Relaxed point defects in MoPt3Si4 (Pnma)

Each is one defect in a periodic cell, named by the atoms that it adds and removes. Nearby atoms may have rearranged, and its site needn't be the most stable one. Unless it was free, the lattice is the bulk crystal's, which may come from another functional.

One interstitial F atom (FMo16Pt48Si64), relaxed in r2SCAN with the lattice free:
129
Lattice="5.5142 0.0572 24.5283 0.0368 6.9443 -24.5201 -0.0748 0.1153 49.0734" pbc="T T T"
Si 1.9 6.145 -9.53
Mo 2.766 6.131 -7.077
Si 0.951 4.385 -6.705
Pt 2.777 6.126 -4.136
Si 1.012 4.374 -3.564
Pt 2.761 4.372 -1.812
Si 1.796 2.618 -0.48
Si 1.796 6.119 -0.47
Pt 0.041 2.613 1.167
Pt 0.04 6.117 1.181
Pt 2.818 6.114 1.811
Si 0.909 0.859 2.666
Si 0.909 4.36 2.671
Si 4.57 6.107 3.554
Pt 2.808 4.357 4.139
Mo 0.049 0.848 5.11
Mo 0.044 4.354 5.102
Si 1.869 2.606 5.526
Si 1.861 6.104 5.515
Si 4.64 6.114 6.701
Mo 2.838 4.363 7.085
Pt 0.103 4.299 7.982
Pt 0.023 0.882 8.056
Si 1.868 2.609 8.699
Si 1.768 6.091 8.677
Si 3.694 4.354 9.568
Pt 0.094 2.642 10.402
Pt 5.515 6.173 10.43
Pt 0.146 6.393 10.528
Pt 2.818 2.629 11.093
Pt 2.838 6.057 11.079
Si 0.976 4.461 11.77
Si 0.927 0.98 11.882
Si 4.546 2.702 12.762
Si 4.543 6.179 12.764
Pt 2.706 4.419 13.494
Pt 2.727 1.021 13.6
Pt 5.49 4.449 14.111
Si 1.856 2.735 15.033
Si 1.854 6.157 15.007
Si 3.75 0.954 15.89
Si 3.749 4.442 15.877
Pt 5.517 2.702 16.446
Pt 5.513 6.191 16.449
Mo 2.724 2.701 17.468
Mo 2.725 6.181 17.462
Si 0.908 0.94 17.812
Si 0.903 4.44 17.833
Si 3.684 0.936 19.016
Si 3.687 4.439 19.031
Mo 5.502 2.685 19.386
Mo 5.503 6.189 19.395
Pt 2.74 2.683 20.399
Pt 2.739 6.188 20.402
Si 0.975 0.932 20.965
Si 0.976 4.433 20.973
Si 4.647 2.679 21.844
Si 4.645 6.184 21.848
Pt 2.725 0.928 22.718
Pt 2.724 4.43 22.727
Pt 5.502 0.921 23.334
Pt 5.501 4.431 23.341
Si 1.757 2.676 24.06
Si 1.756 6.176 24.066
Si 3.751 0.924 24.995
Si 3.75 4.428 25.004
Pt 0.004 2.67 25.72
Pt 0.003 6.167 25.721
Pt 2.782 2.675 26.339
Pt 2.78 6.179 26.348
Si 0.862 0.916 27.212
Si 0.862 4.417 27.223
Si 4.538 2.666 28.069
Si 4.533 6.174 28.09
Pt 2.765 0.916 28.658
Pt 2.763 4.426 28.674
Mo 0.002 0.906 29.676
Mo 0.003 4.417 29.68
Si 1.815 2.662 30.028
Si 1.828 6.169 30.068
Si 4.558 2.639 31.134
Si 4.591 6.144 31.246
Mo 2.758 0.895 31.604
Mo 2.768 4.381 31.623
Pt -0.031 0.903 32.621
Pt -0.004 4.429 32.63
Si 1.659 2.629 33.183
Si 1.706 6.226 33.245
Si 3.743 3.78 33.8
Si 3.626 0.805 34.04
F 3.756 4.93 34.93
Pt -0.001 2.762 35.004
Pt 2.77 2.419 35.604
Pt 2.495 6.507 35.847
Si 0.96 4.508 36.349
Si 0.941 1.051 36.438
Si 4.467 2.767 37.272
Si 4.471 6.324 37.283
Pt 2.668 4.494 38.022
Pt 2.702 0.933 38.057
Pt 5.452 1.018 38.632
Pt 5.445 4.533 38.613
Si 1.836 2.739 39.525
Si 3.707 0.988 40.403
Si 3.705 4.504 40.386
Pt 5.464 2.76 40.978
Pt 5.47 6.243 40.989
Mo 2.691 2.746 41.982
Si 0.873 0.995 42.351
Si 3.647 0.994 43.542
Si 3.646 4.494 43.555
Mo 5.464 2.741 43.922
Mo 5.464 6.244 43.931
Pt 2.702 2.74 44.926
Si 0.936 0.989 45.502
Si 4.607 2.736 46.376
Si 4.607 6.235 46.386
Pt 2.687 0.986 47.253
Pt 5.466 0.986 47.872
Pt 5.463 4.48 47.881
Si 3.714 0.983 49.53
Si 3.712 4.48 49.541
Pt 2.744 2.726 50.878
Si 4.492 2.722 52.632
Pt 2.732 0.973 53.211
Si 4.561 2.722 55.78
Mo 2.743 0.971 56.167
Si 3.619 0.941 58.685
Pt 5.438 1.081 63.203
